Relaxed surfaces of NbPo2 (C2/m)

Miller indices refer to the conventional cell with roughly a = 15.4 Å, b = 3.7 Å, c = 9.8 Å, beta = 112.0°. A slab's termination, or an adsorbate's site, needn't be the most stable one. Unless it was free, the lattice is the bulk crystal's, which may come from another functional.

A (20-1) slab (6 Nb and 12 Po atoms), relaxed in r2SCAN+rVV10:
18
Lattice="3.7367 0 0 1.8684 9.9199 0 0 0 26.0423" pbc="T T F"
Po 1.868 1.026 7.412
Po 3.735 4.199 7.461
Po 1.868 7.594 8.032
Nb 3.736 0.364 9.446
Nb 1.867 3.173 9.501
Nb 3.737 5.933 9.609
Po 3.736 8.62 10.977
Po 3.736 2.159 11.523
Po 1.868 5.269 11.627
Po 1.869 7.815 14.415
Po 1.869 1.005 14.519
Po 3.737 4.464 15.066
Nb 3.737 7.15 16.433
Nb 1.869 9.91 16.542
Nb 1.869 2.8 16.596
Po 1.869 5.49 18.01
Po 3.737 2.137 18.63
Po 3.738 8.884 18.581

A (111) slab (12 Nb and 24 Po atoms), relaxed in r2SCAN+rVV10 with the first 12 atoms held:
36
Lattice="7.9424 0 0 -2.6726 10.102 0 0 0 26.7558" pbc="T T F"
Nb 1.469 3.004 11.493
Nb 0 0 11.751
Nb 3.801 7.098 12.01
Po 6.912 2.61 12.768
Po 1.325 5.719 12.802
Po 2.64 9.442 12.859
Po -0.922 9.147 13.896
Po 3.066 2.768 13.954
Po 5.421 5.878 13.988
Nb 0.59 1.389 14.746
Nb 4.391 8.487 15.004
Nb 2.922 5.484 15.263
Po 3.098 2.539 7.119
Po 3.742 6.606 7.165
Po -1.256 9.391 7.171
Nb 2.436 4.579 8.77
Nb 0.954 1.638 8.9
Nb 4.702 8.722 8.9
Po -0.216 4.243 9.427
Po 6.162 1.003 9.522
Po 2.049 7.504 9.581
Po 2.712 0.611 10.73
Po -1.616 7.485 10.738
Po 4.155 4.245 10.838
Po 0.236 4.242 15.918
Po 6.007 1.002 16.018
Po 1.678 7.876 16.026
Po 2.341 0.983 17.175
Po -1.772 7.485 17.233
Po 4.607 4.244 17.329
Nb 3.436 6.85 17.856
Nb 4.958 9.868 17.856
Nb 1.955 3.908 17.986
Po 0.649 1.881 19.591
Po 1.293 5.949 19.636
Po 2.974 9.198 19.584

A (310) slab (12 Nb and 24 Po atoms), relaxed in r2SCAN+rVV10 with the first 18 atoms held:
36
Lattice="9.5398 0 0 -2.9569 9.2998 0 0 0 24.2862" pbc="T T F"
Po 6.944 4.333 10.332
Nb 4.15 3.409 10.401
Po 5.117 0.837 10.512
Po 0.097 7.14 10.634
Nb 2.195 0.698 10.672
Po 1.338 3.556 10.71
Po 8.814 0.559 10.832
Nb 6.823 7.287 10.943
Po 4.03 6.362 11.012
Nb 1.955 2.711 13.343
Po 4.748 3.635 13.274
Po 2.921 0.139 13.454
Nb 0 0 13.614
Po 7.441 6.442 13.576
Po -0.858 2.858 13.652
Po 3.662 9.161 13.774
Nb 4.628 6.588 13.885
Po 1.835 5.664 13.954
Po 6.786 2.013 6.764
Po -0.617 5.241 6.825
Po 1.718 8.235 7.005
Po 3.44 4.381 7.7
Po 1.373 1.211 7.79
Nb 6.242 4.524 7.763
Nb 4.176 1.543 8.03
Po 5.826 7.442 7.961
Nb -0.881 7.753 8.133
Nb 0.12 2.244 16.153
Po 2.952 2.556 16.326
Nb 4.603 8.455 16.256
Nb 2.536 5.474 16.523
Po -2.135 8.787 16.496
Po 5.338 5.617 16.587
Po 7.06 1.763 17.281
Po -0.144 4.757 17.462
Po 1.992 7.985 17.523

A (31-3) slab (15 Nb and 30 Po atoms), relaxed in r2SCAN+rVV10 with the first 25 atoms held:
45
Lattice="9.5398 0 0 -0.0036 11.3939 0 0 0 28.7702" pbc="T T F"
Po 3.05 7.719 11.773
Po 2.917 11.358 11.775
Nb 0.237 8.052 11.854
Nb 0 0 11.984
Nb 9.299 3.342 12.113
Po 6.619 0.036 12.193
Po 6.486 3.674 12.195
Po 6.983 7.521 12.614
Po 0.357 5.711 13.755
Po 0.726 1.801 14.176
Po 0.854 9.557 14.174
Nb 7.581 9.889 14.255
Nb 7.344 1.838 14.385
Nb 7.104 5.18 14.515
Po 4.423 1.874 14.594
Po 4.291 5.512 14.596
Po 4.788 9.358 15.015
Po 7.702 7.548 16.157
Po 8.202 0.001 16.575
Po 8.07 3.639 16.578
Nb 5.389 0.333 16.657
Nb 5.149 3.675 16.786
Nb 4.908 7.017 16.916
Po 2.228 3.711 16.995
Po 2.095 7.35 16.998
Po 2.209 7.701 7.601
Po 2.046 11.36 7.586
Po 2.956 3.815 8.471
Nb 1.812 1.515 9.803
Po 8.629 1.832 9.766
Nb 1.87 6.174 9.812
Po 8.582 9.57 9.8
Nb 1.798 9.517 9.864
Po 8.745 5.728 10.072
Po 2.624 3.82 11.548
Po 2.522 11.249 17.222
Po 5.94 9.341 18.698
Nb 3.347 5.552 18.906
Po 6.059 1.843 19.004
Nb 3.337 2.16 18.968
Po 6.103 5.499 18.97
Nb 3.275 8.895 18.958
Po 2.19 11.254 20.299
Po 3.099 3.709 21.185
Po 2.936 7.367 21.169

A (001) slab (6 Nb and 12 Po atoms), relaxed in r2SCAN+rVV10:
18
Lattice="3.7367 0 0 -1.8684 7.7195 0 0 0 30.746" pbc="T T F"
Po 1.868 4.566 7.117
Po 0 0.85 8.021
Nb 0.001 6.425 8.247
Po 0 5.475 10.768
Nb -0.001 0.044 10.949
Po 1.868 2.266 10.907
Nb 1.868 1.049 13.406
Po 1.868 6.642 13.668
Po 0 3.141 14.314
Po 1.868 0.924 16.432
Po 1.868 5.143 17.078
Nb 0 3.017 17.34
Po 0.001 1.799 19.839
Nb 1.869 4.021 19.797
Po 0 6.31 19.978
Nb -0.001 5.36 22.499
Po 1.869 3.216 22.725
Po 1.868 7.219 23.629

A (100) slab (6 Nb and 12 Po atoms), relaxed in r2SCAN+rVV10:
18
Lattice="3.7367 0 0 0 9.7586 0 0 0 30.3785" pbc="T T F"
Po 0 2.821 7.558
Po 1.868 9.145 9.462
Nb 1.868 2.097 9.599
Po 0 2.978 11.55
Po 0 6.768 11.626
Nb 0 9.714 11.709
Nb 1.868 7.766 13.536
Po 1.868 0.761 13.77
Po 1.868 4.925 14.56
Po 0 7.725 15.819
Po 0 2.13 16.609
Nb 0 4.883 16.843
Nb 1.868 2.936 18.67
Po 1.868 5.881 18.752
Po 1.868 9.671 18.829
Nb 0 0.794 20.779
Po 0 3.504 20.917
Po 1.868 0.069 22.821

A (10-2) slab (15 Nb and 30 Po atoms), relaxed in r2SCAN+rVV10:
45
Lattice="3.7367 0 0 0 28.6882 0 0 0 30.4827" pbc="T T F"
Po 0 13.854 7.445
Po 0 9.766 7.847
Nb 1.868 11.884 8.324
Po 1.868 16.184 9.702
Po 1.868 6.607 10.008
Po 1.868 2.561 10.428
Nb 0 14.065 10.465
Nb 0 4.674 10.947
Po 1.868 11.824 11.01
Po 0 8.875 12.245
Po 0 27.954 12.243
Nb 1.868 15.745 12.449
Po 0 18.04 12.566
Po 0 23.94 12.778
Nb 1.868 6.798 13.043
Nb 1.868 26.065 13.282
Po 0 13.825 13.394
Po 0 4.587 13.649
Po 1.868 1.519 14.485
Po 1.868 20.778 14.473
Nb 0 8.577 15.001
Po 1.868 10.832 15.162
Nb 0 28.075 15.241
Po 1.868 16.629 15.321
Nb 0 18.884 15.481
Po 1.868 6.683 16.01
Po 1.868 25.942 15.998
Po 0 22.874 16.834
Po 0 13.636 17.089
Nb 1.868 1.396 17.2
Nb 1.868 20.663 17.439
Po 0 3.521 17.704
Po 0 9.421 17.917
Nb 1.868 11.716 18.034
Po 0 18.586 18.238
Po 0 28.195 18.24
Po 1.868 15.637 19.473
Nb 0 22.787 19.535
Nb 0 13.396 20.018
Po 1.868 24.899 20.055
Po 1.868 20.854 20.475
Po 1.868 11.277 20.781
Nb 1.868 15.576 22.159
Po 0 17.695 22.636
Po 0 13.607 23.038

A (201) slab (9 Nb and 18 Po atoms), relaxed in r2SCAN+rVV10:
27
Lattice="3.7367 0 0 -1.8684 14.534 0 0 0 33.7334" pbc="T T F"
Po 0 0.239 7.141
Nb 1.868 0.729 9.25
Po 0 2.508 10.454
Po 0 12.881 10.53
Po 1.868 5.793 12.062
Nb 0 0.003 12.157
Po 1.868 1.746 13.537
Po 1.868 11.952 13.565
Nb 0 6.571 14.106
Nb 0 13.771 14.711
Po 1.868 8.472 15.117
Po 0 4.243 15.506
Po 0 0.298 16.734
Nb 1.868 6.041 16.867
Po 0 11.784 17
Po 0 7.839 18.227
Po 1.868 3.61 18.616
Nb 1.868 12.844 19.023
Nb 0 5.511 19.628
Po 1.868 0.13 20.169
Po 1.868 10.336 20.196
Nb 0 12.079 21.576
Po 1.868 6.289 21.671
Po 1.868 13.735 23.204
Po 0 9.574 23.28
Nb 1.868 11.352 24.483
Po 0 11.843 26.592

A (60-1) slab (15 Nb and 30 Po atoms), relaxed in r2SCAN+rVV10:
45
Lattice="3.7367 0 0 1.8684 27.3388 0 0 0 32.0855" pbc="T T F"
Po 3.737 3.615 7.681
Po 3.737 27.181 8.742
Nb 1.868 2.447 9.506
Po 3.737 13.156 10.25
Po 1.868 24.358 10.294
Nb 1.868 27.216 11.054
Po 1.868 9.354 11.226
Po 3.737 2.861 11.604
Nb 1.868 11.942 12.044
Nb 3.737 24.905 12.375
Po 3.737 21.885 12.571
Po 3.737 6.506 12.714
Po 1.868 0.187 13.246
Nb 3.737 9.334 13.542
Po 1.868 18.728 13.752
Po 3.737 12.301 14.153
Po 1.868 24.277 14.554
Nb 1.868 6.984 14.815
Nb 1.868 21.277 14.778
Po 1.868 3.971 15.072
Po 3.737 15.969 15.211
Po 1.868 9.589 15.74
Nb 3.737 18.836 16.043
Po 3.737 0.744 16.346
Po 3.737 21.703 16.875
Po 3.737 6.363 17.013
Nb 3.737 3.35 17.271
Nb 1.868 16.396 17.307
Po 1.868 13.396 17.532
Po 3.737 25.372 17.932
Po 1.868 18.945 18.333
Nb 1.868 1 18.543
Po 3.737 10.146 18.839
Po 1.868 3.828 19.372
Po 3.737 15.787 19.514
Nb 3.737 12.767 19.71
Nb 1.868 25.731 20.042
Po 1.868 7.472 20.481
Po 3.737 0.98 20.86
Nb 1.868 10.457 21.032
Po 1.868 13.315 21.791
Po 3.737 24.516 21.836
Nb 3.737 7.887 22.58
Po 3.737 10.491 23.343
Po 1.868 6.719 24.405

A (10-1) slab (9 Nb and 18 Po atoms), relaxed in r2SCAN+rVV10:
27
Lattice="3.7367 0 0 0 14.858 0 0 0 29.8993" pbc="T T F"
Po 0 13.886 7.505
Po 1.868 1.94 8.927
Nb 1.868 12.281 8.94
Po 0 10.117 9.106
Nb 0 0.165 10.313
Po 0 4.603 11.085
Po 1.868 13.044 11.517
Nb 1.868 2.38 11.674
Po 1.868 7.844 12.072
Po 0 0.844 13.167
Nb 0 6.33 13.58
Po 0 10.568 13.625
Po 1.868 4.133 14.122
Nb 1.868 8.735 14.95
Po 1.868 13.337 15.778
Po 0 6.902 16.275
Nb 0 11.14 16.319
Po 0 1.768 16.732
Po 1.868 9.626 17.827
Nb 1.868 0.232 18.225
Po 1.868 4.426 18.382
Po 0 12.867 18.815
Nb 0 2.448 19.586
Po 0 7.354 20.794
Po 1.868 0.672 20.972
Nb 1.868 5.189 20.959
Po 0 3.584 22.394

A (40-1) slab (9 Nb and 18 Po atoms), relaxed in r2SCAN+rVV10:
27
Lattice="3.7367 0 0 1.8684 18.1018 0 0 0 28.6482" pbc="T T F"
Po 3.737 4.019 7.693
Po 1.869 0.14 8.249
Nb 1.868 2.622 9.348
Po 1.869 15.239 9.408
Nb 1.869 17.967 10.546
Po 3.737 12.48 11.319
Po 3.737 2.753 11.483
Nb 3.738 15.498 11.545
Po 1.868 9.183 12.043
Po 3.737 17.981 12.76
Po 3.737 6.239 13.097
Nb 1.868 11.565 13.416
Po 1.869 14.575 13.619
Nb 3.737 8.963 14.324
Po 1.868 3.352 15.029
Nb 1.869 6.362 15.233
Po 3.737 11.687 15.551
Po 1.868 18.047 15.888
Po 1.868 8.744 16.605
Nb 3.736 2.428 17.103
Po 3.737 15.174 17.165
Po 3.736 5.447 17.329
Nb 3.736 18.061 18.102
Po 1.868 2.687 19.24
Nb 1.868 15.305 19.3
Po 1.868 17.787 20.399
Po 3.737 13.908 20.956

A (30-1) slab (15 Nb and 30 Po atoms), relaxed in r2SCAN+rVV10:
45
Lattice="3.7367 0 0 0 27.5124 0 0 0 30.0354" pbc="T T F"
Po 1.868 0.468 7.774
Po 0 4.391 7.844
Po 0 24.827 8.429
Nb 1.868 2.746 9.248
Po 1.868 21.786 9.927
Nb 0 27.335 9.999
Po 0 18.366 10.25
Nb 1.868 24.748 10.58
Po 1.868 15.295 11.049
Po 0 2.527 11.376
Nb 0 20.595 11.883
Po 1.868 26.999 12.188
Po 0 12.235 12.529
Nb 1.868 17.925 12.485
Po 0 23.538 12.495
Po 1.868 8.865 12.789
Nb 0 15.187 13.186
Po 0 5.802 13.426
Po 1.868 20.492 14.007
Nb 1.868 11.036 14.476
Po 0 17.469 14.7
Po 1.868 2.683 14.929
Nb 0 8.333 15.018
Po 1.868 13.984 15.106
Po 0 26.711 15.335
Nb 1.868 5.631 15.559
Po 1.868 23.687 16.029
Po 0 10.865 16.609
Nb 0 1.48 16.85
Po 1.868 7.802 17.247
Po 0 4.432 17.507
Po 0 20.641 17.541
Nb 1.868 26.254 17.551
Po 1.868 17.18 17.847
Nb 0 23.584 18.152
Po 0 14.14 18.659
Po 1.868 1.372 18.986
Nb 1.868 19.431 19.456
Po 0 25.813 19.785
Nb 0 16.844 20.037
Po 1.868 22.394 20.108
Nb 1.868 13.921 20.787
Po 0 19.352 21.607
Po 0 12.276 22.192
Po 1.868 16.199 22.261
